Relaxed structures from a DFT study of an O vacancy holding one H in amorphous In-Zn oxide (In:Zn = 1:2)

They can include metastable forms and reference structures, such as a clean host or a free molecule. Learned potentials proposed many of the starting structures, and made any amorphous part.

A periodic cell (HIn24O83Zn48, charge +1), relaxed in r2SCAN:
156
Lattice="12.4829 0 0 0 12.4829 0 0 0 12.4829" pbc="T T T"
Zn 2.487 12.473 0.051
O 12.264 11.853 0.243
In 4.854 7.942 0.3
O 11.575 2.913 0.641
O 8.091 3.763 0.621
O 2.282 4.499 0.641
O 12.096 8.359 0.575
In 8.278 9.09 0.669
O 8.951 6.93 0.793
O 7.482 11.202 0.845
Zn 5.553 11.473 0.821
Zn 11.508 0.989 0.886
O 2.834 7.713 0.977
O 2.267 10.74 1.046
O 9.479 0.844 1.06
O 2.117 1.578 1.076
O 5.716 6.052 1.118
O 5.011 2.792 1.151
Zn 9.686 2.898 1.297
O 11.31 5.68 1.321
Zn 4.209 4.583 1.4
In 0.404 4.408 1.588
O 5.169 9.668 1.7
Zn 6.77 3.105 1.976
Zn 3.723 1.666 2.177
In 0.551 11.323 2.185
Zn 12.366 7.663 2.28
In 8.31 12.163 2.527
O 4.696 12.432 2.457
In 9.573 5.941 2.654
O 8.544 9.362 2.743
O 12.13 0.653 2.78
In 3.536 10.633 2.773
Zn 2.768 7.232 2.862
O 9.695 3.85 3.015
O 1.054 6.272 3
O 7.409 1.508 3.096
O 3.764 5.54 3.108
Zn 5.756 6.057 3.136
Zn 6.554 9.481 3.145
O 12.222 9.695 3.272
Zn 1.146 1.683 3.478
O 0.535 3.601 3.475
O 6.329 4.254 3.481
O 10.926 7.272 3.591
H 9.751 11.568 3.598
O 1.971 11.714 3.683
O 2.968 2.397 3.836
O 5.765 7.866 3.919
O 2.917 8.909 3.912
In 10.246 9.195 3.94
Zn 5.801 0.593 3.953
O 6.83 11.292 3.97
Zn 10.845 0.185 4.139
Zn 8.627 2.618 4.16
Zn 11.25 3.521 4.226
In 2.48 4.445 4.335
O 8.437 6.278 4.355
Zn 12.37 6.15 4.587
Zn 1.125 9.319 4.692
O 10.378 1.914 4.873
Zn 7.09 7.308 5.237
Zn 4.371 8.472 5.243
In 5.897 3.755 5.429
O 5.338 1.615 5.524
Zn 1.305 12.11 5.473
O 0.995 1.593 5.628
O 10.947 4.96 5.558
O 0.454 7.749 5.685
Zn 6.906 10.781 5.806
O 11.664 12.052 5.761
O 7.911 3.151 5.877
O 1.26 5.156 5.881
In 3.101 1.886 5.982
O 3.854 3.929 6.018
O 10.363 9.364 6.012
In 8.855 5.178 6.14
O 6.663 5.655 6.327
O 3.839 6.972 6.3
O 7.182 8.953 6.279
O 1.168 10.357 6.358
O 3.275 12.34 6.449
O 4.73 9.935 6.545
Zn 11.288 7.583 6.588
In 11.567 1.477 6.657
Zn 5.142 0.134 6.93
Zn 7.991 1.466 6.91
Zn 11.711 10.55 6.916
Zn 12.226 4.731 7.04
In 1.898 6.884 6.998
O 7.075 12.208 7.074
O 9.602 6.984 7.219
Zn 8.858 8.793 7.161
Zn 5.254 6.333 7.443
In 2.924 10.432 7.457
O 9.778 1.26 7.688
Zn 3.343 4.204 7.916
O 11.855 3.16 7.987
Zn 5.99 9.414 8.003
O 2.644 2.383 8.134
O 12.241 6.502 8.236
O 8.908 4.668 8.252
O 2.135 8.546 8.418
O 5.259 4.543 8.627
Zn 9.446 2.93 8.7
O 2.487 5.697 8.71
O 5.089 0.918 8.758
O 7.526 2.075 8.813
Zn 5.726 2.702 8.842
O 11.62 10.161 8.807
O 12.171 0.516 8.932
O 5.433 7.676 8.879
O 8.214 9.13 8.931
In 0.851 2.269 9.195
Zn 7.206 4.986 9.199
In 9.986 6.293 9.193
O 2.807 11.394 9.291
In 6.98 12.481 9.411
Zn 10.31 0.678 9.513
In 0.255 8.396 9.548
O 5.922 10.68 9.484
Zn 3.389 1.003 9.588
In 3.443 7.464 9.769
Zn 0.737 5.431 9.857
In 9.784 9.934 9.956
In 0.815 11.618 10.006
Zn 7.027 8.044 10.06
O 8.993 11.926 10.147
O 8.104 6.392 10.298
O 10.738 7.999 10.3
Zn 4.316 10.78 10.522
O 9.861 2.403 10.577
O 0.797 3.654 10.72
Zn 4.695 4.479 10.721
O 11.111 5.358 10.723
O 1.779 0.9 10.774
O 1.343 7.038 10.83
O 3.942 2.708 10.886
O 6.656 4.185 10.927
O 0.708 9.857 11.038
O 3.768 9.04 11.222
Zn 7.967 2.711 11.302
Zn 11.304 3.518 11.282
O 4.136 6.195 11.318
O 6.984 1.015 11.423
O 4.388 12.216 11.941
Zn 5.197 1.638 11.97
Zn 2.22 2.784 11.969
O 6.783 8.214 11.991
O 9.737 10.053 12.056
Zn 8.567 12.349 12.057
In 10.895 6.895 12.162
In 7.403 5.724 12.287
Zn 2.345 6.216 12.273
Zn 2.051 9.173 12.318
Zn 11.646 10.077 12.379

A periodic cell (HIn24O83Zn48, charge +1), relaxed in HSE06:
156
Lattice="12.4829 0 0 0 12.4829 0 0 0 12.4829" pbc="T T T"
Zn 2.503 12.468 0.036
In 4.861 7.944 0.283
O 12.228 11.829 0.309
O 12.062 8.336 0.547
O 11.593 2.918 0.646
O 8.084 3.766 0.627
O 2.254 4.514 0.629
In 8.286 9.088 0.672
O 8.931 6.918 0.795
Zn 5.554 11.463 0.848
Zn 11.508 0.994 0.919
O 7.495 11.207 0.872
O 2.139 1.574 1.043
O 2.855 7.728 0.958
O 2.264 10.749 1.05
O 9.477 0.865 1.062
O 5.708 6.05 1.1
O 5.003 2.783 1.163
Zn 9.704 2.936 1.292
O 11.258 5.645 1.302
Zn 4.184 4.568 1.396
In 0.395 4.451 1.598
O 5.167 9.66 1.708
Zn 6.757 3.114 1.989
Zn 3.704 1.649 2.184
In 0.553 11.326 2.199
Zn 12.341 7.717 2.277
In 8.32 12.2 2.518
O 4.673 12.408 2.487
In 9.567 5.952 2.66
O 8.551 9.309 2.74
O 12.159 0.657 2.806
Zn 2.752 7.222 2.835
In 3.526 10.6 2.763
O 1.025 6.302 2.937
O 9.682 3.866 3.021
O 7.412 1.516 3.107
O 3.736 5.525 3.1
Zn 5.727 6.06 3.119
Zn 6.566 9.479 3.141
O 12.194 9.695 3.258
Zn 1.101 1.74 3.537
O 0.526 3.651 3.482
O 6.307 4.263 3.493
O 10.919 7.271 3.584
H 9.744 11.581 3.574
O 1.945 11.578 3.726
O 2.949 2.392 3.846
O 5.773 7.86 3.924
O 2.924 8.881 3.898
In 10.239 9.181 3.939
Zn 5.811 0.576 3.956
O 6.869 11.294 3.962
Zn 10.86 0.198 4.152
Zn 8.632 2.63 4.168
Zn 11.231 3.557 4.234
In 2.502 4.433 4.354
O 8.451 6.271 4.372
Zn 12.403 6.17 4.564
Zn 1.139 9.351 4.68
O 10.389 1.931 4.879
Zn 7.092 7.302 5.237
Zn 4.362 8.456 5.238
In 5.907 3.753 5.433
O 5.339 1.613 5.524
Zn 1.306 12.111 5.491
O 1.004 1.587 5.638
O 10.948 4.989 5.565
O 0.461 7.76 5.678
Zn 6.995 10.796 5.794
O 11.65 12.067 5.785
O 7.911 3.163 5.882
O 1.276 5.176 5.856
In 3.114 1.873 5.982
O 3.866 3.909 6.014
O 10.354 9.356 6
In 8.857 5.187 6.153
O 6.663 5.652 6.334
O 3.825 6.961 6.303
O 7.186 8.965 6.276
O 1.158 10.359 6.375
O 3.28 12.341 6.455
Zn 11.292 7.574 6.583
O 4.697 9.913 6.551
In 11.563 1.487 6.658
Zn 5.15 0.135 6.943
Zn 7.995 1.473 6.923
Zn 11.701 10.54 6.912
Zn 12.238 4.745 7.025
In 1.892 6.894 6.998
O 7.086 12.211 7.068
O 9.61 6.978 7.237
Zn 8.854 8.773 7.167
Zn 5.242 6.331 7.441
In 2.915 10.423 7.448
O 9.787 1.293 7.697
Zn 3.347 4.196 7.913
O 11.915 3.151 7.95
Zn 5.972 9.409 7.984
O 2.652 2.371 8.129
O 12.254 6.502 8.227
O 8.904 4.682 8.259
O 2.125 8.541 8.422
O 5.261 4.53 8.628
Zn 9.412 2.939 8.722
O 2.494 5.699 8.691
O 5.101 0.9 8.774
O 7.521 2.063 8.818
O 11.614 10.148 8.811
O 12.176 0.511 8.941
Zn 5.723 2.688 8.894
O 5.429 7.674 8.879
O 8.237 9.114 8.943
In 0.862 2.253 9.183
Zn 7.2 4.999 9.206
In 9.972 6.302 9.206
O 2.812 11.375 9.275
In 6.992 12.476 9.416
Zn 10.31 0.688 9.513
O 5.945 10.682 9.467
Zn 3.39 0.996 9.575
In 0.254 8.395 9.561
Zn 0.74 5.434 9.84
In 3.438 7.466 9.759
In 9.788 9.928 9.956
In 0.831 11.606 9.966
Zn 7.024 8.054 10.069
O 9.001 11.921 10.146
O 8.097 6.393 10.32
O 10.744 7.99 10.299
Zn 4.341 10.78 10.506
O 9.865 2.412 10.581
O 0.797 3.643 10.689
Zn 4.701 4.492 10.71
O 11.102 5.363 10.717
O 1.781 0.876 10.751
O 1.351 7.039 10.809
O 3.954 2.712 10.878
O 6.66 4.182 10.928
O 0.709 9.876 11.03
O 3.783 9.038 11.205
Zn 7.968 2.707 11.32
Zn 11.318 3.524 11.285
O 4.134 6.206 11.302
O 6.987 1.011 11.419
O 4.409 12.202 11.944
Zn 5.191 1.631 11.975
Zn 2.217 2.791 11.959
O 6.781 8.249 12.002
O 9.725 10.035 12.043
Zn 8.564 12.345 12.061
In 10.867 6.879 12.162
In 7.401 5.708 12.294
Zn 2.352 6.235 12.263
Zn 2.08 9.202 12.298
Zn 11.638 10.068 12.374

A periodic cell (HIn24O83Zn48, net moment 1 μB), relaxed in r2SCAN:
156
Lattice="12.4829 0 0 0 12.4829 0 0 0 12.4829" pbc="T T T"
Zn 2.54 0.037 0.062
In 4.815 7.976 0.301
Zn 11.465 0.915 0.555
O 11.601 2.928 0.613
O 8.123 3.789 0.636
O 2.251 4.519 0.622
O 12.289 8.438 0.556
In 8.218 9.107 0.725
O 8.903 6.962 0.857
O 7.528 11.22 0.868
Zn 5.598 11.509 0.856
O 9.489 0.866 1.047
O 2.82 7.716 1.014
O 2.093 10.812 1.014
O 2.162 1.612 1.122
O 5.035 2.838 1.15
O 5.698 6.074 1.125
Zn 9.721 2.877 1.299
O 11.312 5.815 1.278
H 11.311 10.983 1.32
Zn 4.195 4.62 1.375
In 0.35 4.475 1.561
O 5.139 9.71 1.714
Zn 6.808 3.112 1.979
Zn 3.833 1.707 2.204
Zn 12.332 7.634 2.256
In 0.404 11.167 2.272
O 12.102 0.649 2.486
O 4.698 12.433 2.475
In 9.568 5.912 2.648
In 8.45 12.094 2.613
In 3.459 10.68 2.723
O 8.58 9.518 2.796
Zn 2.75 7.237 2.894
Zn 1.235 1.657 3.015
O 9.742 3.832 3.014
O 1.043 6.253 3.035
O 7.431 1.487 3.069
O 3.748 5.539 3.108
Zn 5.739 6.058 3.137
Zn 6.516 9.527 3.192
O 0.546 3.534 3.388
O 12.274 9.555 3.437
O 6.33 4.257 3.482
O 10.9 7.253 3.59
O 1.897 11.808 3.605
O 2.941 2.372 3.818
O 5.764 7.879 3.921
O 2.926 8.95 3.915
Zn 10.872 0.306 3.958
Zn 5.853 0.591 3.958
In 10.261 9.173 4.006
O 6.83 11.298 4.025
Zn 8.643 2.59 4.153
Zn 11.311 3.488 4.242
In 2.436 4.418 4.295
O 8.429 6.257 4.359
Zn 12.341 6.176 4.61
Zn 1.173 9.272 4.802
O 10.387 1.918 4.896
Zn 7.087 7.291 5.237
Zn 4.375 8.502 5.268
In 5.895 3.743 5.428
Zn 1.243 12.154 5.406
O 5.329 1.632 5.497
O 10.944 4.954 5.525
O 11.568 11.983 5.558
O 0.929 1.573 5.73
O 0.456 7.726 5.755
O 7.922 3.128 5.876
O 1.254 5.125 5.87
Zn 6.883 10.78 5.868
In 3.031 1.893 5.959
O 3.839 3.925 5.991
In 8.857 5.149 6.148
O 10.351 9.319 6.074
O 6.662 5.642 6.337
O 3.848 6.979 6.299
O 7.159 8.937 6.284
O 1.155 10.437 6.362
O 3.302 12.362 6.424
O 4.704 9.941 6.592
In 11.52 1.345 6.707
Zn 11.293 7.569 6.675
Zn 5.147 0.208 6.931
Zn 11.677 10.591 6.874
Zn 8.046 1.474 6.976
Zn 12.209 4.697 7.013
In 1.912 6.845 7.017
O 7.062 12.23 7.103
O 9.585 6.946 7.237
Zn 8.823 8.745 7.191
Zn 5.267 6.351 7.458
In 2.901 10.523 7.489
O 9.78 1.115 7.818
Zn 3.378 4.226 7.894
O 11.724 3.176 7.984
O 2.654 2.423 8.128
Zn 5.967 9.437 8.051
O 12.267 6.426 8.214
O 8.938 4.612 8.27
O 2.133 8.582 8.394
O 5.281 4.56 8.633
O 12.273 0.583 8.729
Zn 9.587 2.873 8.699
O 2.539 5.717 8.725
O 5.077 0.943 8.778
O 11.595 10.242 8.767
O 7.533 2.098 8.85
Zn 5.733 2.715 8.861
O 5.429 7.686 8.902
O 8.166 9.167 8.934
In 0.829 2.352 9.121
Zn 7.251 4.958 9.212
In 10.015 6.243 9.202
O 2.743 11.462 9.336
In 6.981 0.004 9.417
In 0.288 8.521 9.527
O 5.86 10.716 9.512
Zn 3.356 1.035 9.573
Zn 10.462 0.617 9.826
In 3.435 7.517 9.781
Zn 0.722 5.508 9.852
In 9.779 9.95 9.939
Zn 7.04 8.042 10.08
O 10.801 8.008 10.131
In 0.71 11.763 10.07
O 8.918 11.888 10.237
O 8.126 6.402 10.308
Zn 4.25 10.807 10.55
O 9.874 2.451 10.619
O 0.779 3.717 10.664
Zn 4.699 4.537 10.706
O 1.806 1.006 10.832
O 11.107 5.464 10.815
O 1.374 7.115 10.803
O 3.946 2.771 10.891
O 6.654 4.226 10.952
O 0.654 9.95 11.061
Zn 7.981 2.76 11.277
Zn 11.296 3.619 11.3
O 4.126 6.237 11.332
O 3.691 9.078 11.262
O 6.956 1.081 11.431
O 11.564 12.266 11.457
Zn 2.192 2.821 11.93
Zn 5.183 1.693 11.958
O 6.749 8.229 12.006
O 9.811 9.546 12.012
O 4.411 12.241 11.986
In 10.854 7.143 12.146
Zn 8.488 12.466 12.087
In 7.406 5.748 12.311
Zn 2.329 6.241 12.262
Zn 11.604 10.269 12.341
Zn 1.875 9.102 12.366

A periodic cell (HIn24O83Zn48, net moment 1 μB), relaxed in HSE06:
156
Lattice="12.4829 0 0 0 12.4829 0 0 0 12.4829" pbc="T T T"
Zn 2.565 0.047 0.074
In 4.823 7.972 0.288
O 12.171 8.409 0.538
Zn 11.459 0.909 0.561
O 11.621 2.923 0.622
O 8.122 3.796 0.64
O 2.24 4.527 0.609
In 8.247 9.095 0.706
O 8.92 6.942 0.825
O 7.516 11.214 0.901
Zn 5.59 11.493 0.884
O 9.482 0.868 1.028
O 2.826 7.74 0.992
O 2.098 10.819 1.021
O 2.181 1.621 1.127
O 5.691 6.069 1.111
O 5.034 2.825 1.167
Zn 9.736 2.898 1.292
O 11.28 5.737 1.282
H 11.35 11.015 1.31
Zn 4.183 4.601 1.383
In 0.366 4.482 1.573
O 5.124 9.694 1.727
Zn 6.805 3.132 1.993
Zn 3.838 1.688 2.227
Zn 12.31 7.672 2.256
In 0.411 11.161 2.273
O 12.129 0.64 2.495
O 4.687 12.406 2.512
In 8.442 12.152 2.574
In 9.558 5.913 2.654
In 3.454 10.65 2.729
O 8.563 9.402 2.778
Zn 2.733 7.232 2.87
Zn 1.226 1.701 2.991
O 9.732 3.84 3.017
O 1.016 6.281 2.985
O 7.436 1.508 3.08
O 3.714 5.524 3.104
Zn 5.704 6.068 3.13
Zn 6.533 9.517 3.181
O 0.551 3.565 3.4
O 12.24 9.554 3.424
O 6.303 4.273 3.495
O 10.89 7.24 3.576
O 1.889 11.715 3.633
O 2.93 2.365 3.833
O 5.755 7.878 3.933
O 2.915 8.928 3.908
Zn 10.908 0.326 3.975
Zn 5.874 0.576 3.969
In 10.237 9.143 3.984
O 6.899 11.302 4.005
Zn 8.657 2.599 4.169
Zn 11.302 3.515 4.247
In 2.454 4.402 4.326
O 8.437 6.259 4.369
Zn 12.362 6.187 4.593
Zn 1.161 9.285 4.788
O 10.405 1.932 4.901
Zn 7.081 7.295 5.235
Zn 4.352 8.491 5.278
In 5.902 3.742 5.431
Zn 1.246 12.152 5.417
O 5.334 1.628 5.499
O 10.942 4.979 5.531
O 11.56 11.998 5.585
O 0.946 1.566 5.754
O 0.451 7.729 5.75
Zn 7.061 10.823 5.843
O 7.923 3.152 5.879
O 1.262 5.143 5.862
In 3.043 1.875 5.965
O 3.849 3.903 5.991
O 10.322 9.318 6.037
In 8.856 5.166 6.155
O 6.661 5.649 6.342
O 3.826 6.958 6.304
O 7.154 8.972 6.269
O 1.14 10.43 6.368
O 3.302 12.36 6.448
O 4.63 9.905 6.623
In 11.534 1.352 6.71
Zn 11.285 7.583 6.671
Zn 5.157 0.191 6.934
Zn 11.662 10.575 6.866
Zn 8.055 1.509 7.006
Zn 12.204 4.724 7.01
In 1.899 6.864 7.021
O 7.085 12.248 7.093
O 9.582 6.952 7.25
Zn 8.808 8.734 7.187
Zn 5.254 6.351 7.461
In 2.864 10.518 7.504
O 9.802 1.162 7.816
Zn 3.376 4.227 7.891
O 11.768 3.179 7.971
Zn 5.938 9.449 8.027
O 2.665 2.418 8.131
O 12.246 6.459 8.224
O 8.955 4.629 8.267
O 2.095 8.573 8.416
O 5.277 4.556 8.637
O 12.296 0.567 8.735
Zn 9.629 2.905 8.707
O 2.522 5.72 8.71
O 11.543 10.162 8.749
O 5.086 0.926 8.781
O 7.525 2.121 8.862
Zn 5.711 2.705 8.917
O 5.409 7.694 8.901
O 8.17 9.134 8.939
In 0.845 2.337 9.103
Zn 7.262 4.929 9.212
In 9.989 6.275 9.216
O 2.734 11.451 9.346
In 6.989 0.021 9.416
O 5.884 10.731 9.493
Zn 3.359 1.017 9.557
In 0.249 8.503 9.558
Zn 10.474 0.626 9.827
Zn 0.718 5.502 9.838
In 3.418 7.522 9.769
In 9.751 9.958 9.926
Zn 7.019 8.033 10.081
In 0.723 11.779 10.107
O 10.758 8.006 10.228
O 8.919 11.912 10.175
O 8.107 6.389 10.316
Zn 4.282 10.818 10.535
O 9.89 2.458 10.615
O 0.795 3.697 10.638
Zn 4.713 4.557 10.699
O 1.83 1.003 10.836
O 11.112 5.429 10.772
O 1.356 7.107 10.803
O 3.98 2.776 10.888
O 6.661 4.213 10.957
O 0.654 9.95 11.06
O 3.716 9.079 11.245
Zn 7.991 2.736 11.279
Zn 11.331 3.591 11.297
O 4.119 6.254 11.316
O 6.974 1.059 11.434
O 11.583 12.289 11.445
Zn 2.212 2.823 11.915
Zn 5.203 1.687 11.965
O 6.752 8.239 12.019
O 9.715 9.813 11.998
O 4.426 12.233 11.998
Zn 8.508 12.381 12.066
In 10.871 7.021 12.154
In 7.407 5.729 12.31
Zn 2.335 6.257 12.258
Zn 1.941 9.154 12.326
Zn 11.584 10.235 12.327

A periodic cell (HIn24O83Zn48, charge -1), relaxed in r2SCAN:
156
Lattice="12.4829 0 0 0 12.4829 0 0 0 12.4829" pbc="T T T"
Zn 2.585 0.051 0.036
In 4.839 7.958 0.297
Zn 11.496 0.935 0.594
O 11.617 2.964 0.647
O 8.104 3.774 0.639
O 2.253 4.528 0.638
O 12.112 8.404 0.617
In 8.218 9.096 0.684
O 8.929 6.928 0.806
O 7.554 11.248 0.922
Zn 5.635 11.531 0.881
O 9.512 0.922 1
O 2.826 7.754 0.999
O 2.152 10.831 1.011
O 2.147 1.609 1.064
O 5.714 6.066 1.137
O 5.017 2.815 1.155
H 11.487 11.172 1.198
Zn 9.728 2.921 1.32
Zn 4.206 4.602 1.388
O 11.288 5.8 1.434
In 0.371 4.478 1.604
O 5.136 9.696 1.693
Zn 6.794 3.092 1.983
Zn 3.745 1.684 2.187
In 0.492 11.288 2.273
Zn 12.222 7.759 2.395
O 4.697 12.442 2.463
O 12.114 0.71 2.594
In 8.544 12.145 2.615
In 9.562 6.034 2.728
In 3.494 10.668 2.734
O 8.402 9.131 2.753
Zn 2.744 7.266 2.875
O 9.704 3.883 3.036
O 1.006 6.367 2.986
O 7.444 1.483 3.072
O 3.723 5.56 3.1
Zn 5.738 6.048 3.156
Zn 6.491 9.47 3.17
Zn 1.126 1.69 3.413
O 12.291 9.653 3.391
O 0.554 3.656 3.491
O 6.25 4.221 3.481
O 1.978 11.824 3.642
O 2.962 2.393 3.833
O 10.743 7.514 3.751
In 10.159 9.651 3.823
Zn 5.872 0.551 3.94
O 2.909 8.95 3.918
Zn 10.779 0.148 3.995
O 5.71 7.842 3.97
O 6.827 11.254 4.002
Zn 8.663 2.577 4.144
Zn 11.256 3.493 4.231
In 2.549 4.418 4.375
O 8.346 6.172 4.383
Zn 0.063 6.006 4.608
Zn 1.128 9.206 4.786
O 10.409 1.874 4.864
Zn 7.076 7.298 5.263
Zn 4.324 8.47 5.294
In 5.929 3.703 5.441
Zn 1.279 12.073 5.445
O 5.335 1.58 5.498
O 10.967 5.018 5.495
O 0.982 1.556 5.586
O 11.649 11.98 5.606
O 0.383 7.663 5.729
Zn 10.918 7.556 5.815
Zn 6.99 10.764 5.823
O 7.948 3.108 5.875
O 1.308 5.073 5.945
O 10.225 9.466 5.934
In 3.083 1.856 5.971
O 3.896 3.896 6.028
In 8.834 5.135 6.169
O 3.754 6.959 6.329
O 7.144 8.929 6.324
O 6.639 5.623 6.368
O 1.151 10.344 6.37
O 3.275 12.33 6.477
O 4.655 9.903 6.615
In 11.562 1.342 6.676
Zn 5.157 0.118 6.919
Zn 11.66 10.517 6.869
Zn 8.068 1.441 6.972
Zn 12.152 4.769 7.063
In 1.806 6.861 7.084
O 9.63 6.973 7.136
O 7.086 12.201 7.083
Zn 8.859 8.776 7.184
Zn 5.21 6.334 7.45
In 2.872 10.465 7.525
O 9.812 1.13 7.802
O 11.769 3.149 7.93
Zn 3.372 4.224 7.911
Zn 5.967 9.43 8.028
O 2.656 2.414 8.103
O 8.996 4.636 8.255
O 12.293 6.334 8.347
O 2.088 8.561 8.449
O 5.286 4.56 8.648
O 12.335 0.552 8.658
O 5.084 0.929 8.747
Zn 9.592 2.878 8.681
O 7.53 2.114 8.811
O 2.565 5.717 8.758
O 11.594 10.211 8.78
Zn 5.721 2.711 8.866
O 5.42 7.677 8.892
O 8.202 9.151 8.931
In 0.84 2.329 9.122
In 10.096 6.303 9.139
Zn 7.285 4.953 9.197
In 6.991 0.019 9.415
O 2.744 11.416 9.361
Zn 3.368 0.998 9.54
O 5.884 10.718 9.483
In 0.239 8.483 9.569
Zn 10.489 0.642 9.814
In 3.438 7.5 9.791
Zn 0.762 5.471 9.894
In 9.777 9.985 9.946
Zn 7.058 8.008 10.039
In 0.701 11.751 10.08
O 10.76 8.022 10.248
O 8.923 11.933 10.179
O 8.163 6.393 10.26
Zn 4.294 10.806 10.543
O 9.873 2.472 10.594
O 0.79 3.682 10.677
Zn 4.722 4.542 10.708
O 1.837 0.998 10.78
O 11.072 5.418 10.827
O 1.361 7.106 10.849
O 3.973 2.772 10.875
O 6.68 4.224 10.939
O 0.644 9.936 11.104
O 3.729 9.074 11.247
Zn 8 2.744 11.308
Zn 11.307 3.58 11.309
O 6.975 1.069 11.424
O 4.132 6.233 11.354
O 11.589 12.389 11.399
Zn 2.214 2.81 11.932
Zn 5.202 1.69 11.957
O 6.76 8.199 11.969
O 9.72 9.875 12.028
O 4.453 12.229 11.973
Zn 8.543 12.412 12.077
In 10.867 6.992 12.197
In 7.427 5.735 12.294
Zn 2.33 6.252 12.296
Zn 1.967 9.166 12.338
Zn 11.602 10.19 12.383

A periodic cell (HIn24O83Zn48, charge -1), relaxed in HSE06:
156
Lattice="12.4829 0 0 0 12.4829 0 0 0 12.4829" pbc="T T T"
Zn 2.603 0.056 0.012
In 4.85 7.957 0.283
Zn 11.491 0.939 0.594
O 11.619 2.969 0.649
O 8.097 3.768 0.643
O 2.232 4.547 0.622
O 12.034 8.378 0.613
In 8.231 9.096 0.676
O 8.916 6.909 0.81
O 7.553 11.245 0.935
Zn 5.629 11.519 0.899
O 9.513 0.919 1.004
O 2.179 1.624 1.008
O 2.844 7.781 0.983
O 2.158 10.85 1.022
O 5.711 6.062 1.121
O 5.01 2.807 1.169
H 11.53 11.205 1.18
Zn 9.73 2.928 1.321
Zn 4.186 4.588 1.387
O 11.267 5.767 1.434
In 0.37 4.479 1.604
O 5.127 9.688 1.702
Zn 6.784 3.093 1.997
Zn 3.72 1.671 2.192
In 0.506 11.296 2.285
Zn 12.199 7.768 2.39
O 4.682 12.429 2.479
O 12.139 0.708 2.608
In 8.55 12.144 2.605
In 9.561 6.034 2.736
O 8.409 9.133 2.732
In 3.491 10.654 2.736
Zn 2.733 7.265 2.851
O 9.686 3.888 3.04
O 0.991 6.389 2.952
O 7.459 1.477 3.079
O 3.703 5.551 3.095
Zn 5.718 6.048 3.142
Zn 6.498 9.466 3.166
O 12.272 9.668 3.382
Zn 1.079 1.727 3.492
O 0.542 3.694 3.498
O 6.24 4.226 3.496
O 10.726 7.524 3.736
O 1.98 11.771 3.666
O 2.94 2.395 3.841
In 10.151 9.645 3.815
Zn 5.885 0.539 3.936
O 2.905 8.94 3.907
Zn 10.798 0.159 4.008
O 5.715 7.836 3.975
O 6.846 11.249 4.002
Zn 8.668 2.572 4.159
Zn 11.234 3.524 4.236
In 2.574 4.412 4.392
O 8.363 6.179 4.397
Zn 0.104 6.002 4.597
Zn 1.12 9.204 4.774
O 10.424 1.887 4.873
Zn 7.073 7.299 5.268
Zn 4.308 8.453 5.291
In 5.936 3.701 5.448
O 5.33 1.576 5.491
O 10.967 5.05 5.492
Zn 1.277 12.067 5.46
O 0.989 1.55 5.598
O 11.644 11.991 5.633
O 0.384 7.652 5.723
Zn 10.91 7.541 5.795
Zn 7.073 10.787 5.819
O 7.945 3.123 5.88
O 1.326 5.075 5.935
O 10.22 9.461 5.918
In 3.092 1.845 5.967
O 3.909 3.879 6.024
In 8.829 5.147 6.176
O 3.738 6.947 6.335
O 7.147 8.948 6.325
O 6.639 5.625 6.37
O 1.143 10.333 6.369
O 3.271 12.337 6.512
O 4.61 9.878 6.623
In 11.553 1.343 6.686
Zn 5.165 0.132 6.93
Zn 11.654 10.503 6.871
Zn 8.055 1.468 7.005
Zn 12.15 4.775 7.051
In 1.798 6.86 7.088
O 9.634 6.971 7.144
O 7.095 12.213 7.083
Zn 8.857 8.762 7.186
Zn 5.199 6.327 7.454
In 2.851 10.452 7.52
O 9.81 1.159 7.811
O 11.798 3.141 7.905
Zn 3.383 4.213 7.914
Zn 5.945 9.425 8.008
O 2.657 2.404 8.089
O 9.006 4.649 8.251
O 12.286 6.322 8.343
O 2.066 8.549 8.456
O 12.343 0.55 8.653
Zn 9.592 2.894 8.695
O 5.29 4.557 8.653
O 2.572 5.719 8.747
O 5.089 0.904 8.765
O 7.509 2.128 8.834
O 11.588 10.198 8.793
O 5.413 7.679 8.894
O 8.231 9.129 8.944
Zn 5.683 2.695 9.005
In 0.847 2.32 9.101
In 10.093 6.315 9.145
Zn 7.292 4.944 9.195
In 6.999 0.02 9.417
O 2.726 11.383 9.355
Zn 3.339 0.929 9.463
O 5.907 10.719 9.462
In 0.237 8.487 9.599
Zn 10.482 0.649 9.819
In 3.431 7.505 9.78
Zn 0.768 5.472 9.878
In 9.778 9.983 9.95
Zn 7.058 8.006 10.042
In 0.686 11.756 10.084
O 8.921 11.928 10.167
O 8.16 6.386 10.275
O 10.764 8.017 10.263
Zn 4.322 10.809 10.523
O 9.879 2.48 10.595
O 0.795 3.672 10.645
O 1.851 0.991 10.741
Zn 4.737 4.588 10.706
O 4.024 2.797 10.848
O 11.06 5.414 10.821
O 1.361 7.104 10.836
O 6.687 4.225 10.941
O 0.652 9.946 11.115
O 3.752 9.076 11.228
Zn 8.003 2.733 11.312
Zn 11.325 3.578 11.304
O 4.127 6.263 11.349
O 6.978 1.061 11.422
O 11.597 12.411 11.386
Zn 2.238 2.819 11.891
Zn 5.197 1.685 11.963
O 6.763 8.227 11.977
O 9.703 9.916 12.023
O 4.468 12.216 11.97
Zn 8.543 12.392 12.078
In 10.841 6.952 12.201
In 7.433 5.714 12.3
Zn 2.33 6.281 12.297
Zn 2.033 9.223 12.315
Zn 11.596 10.159 12.389
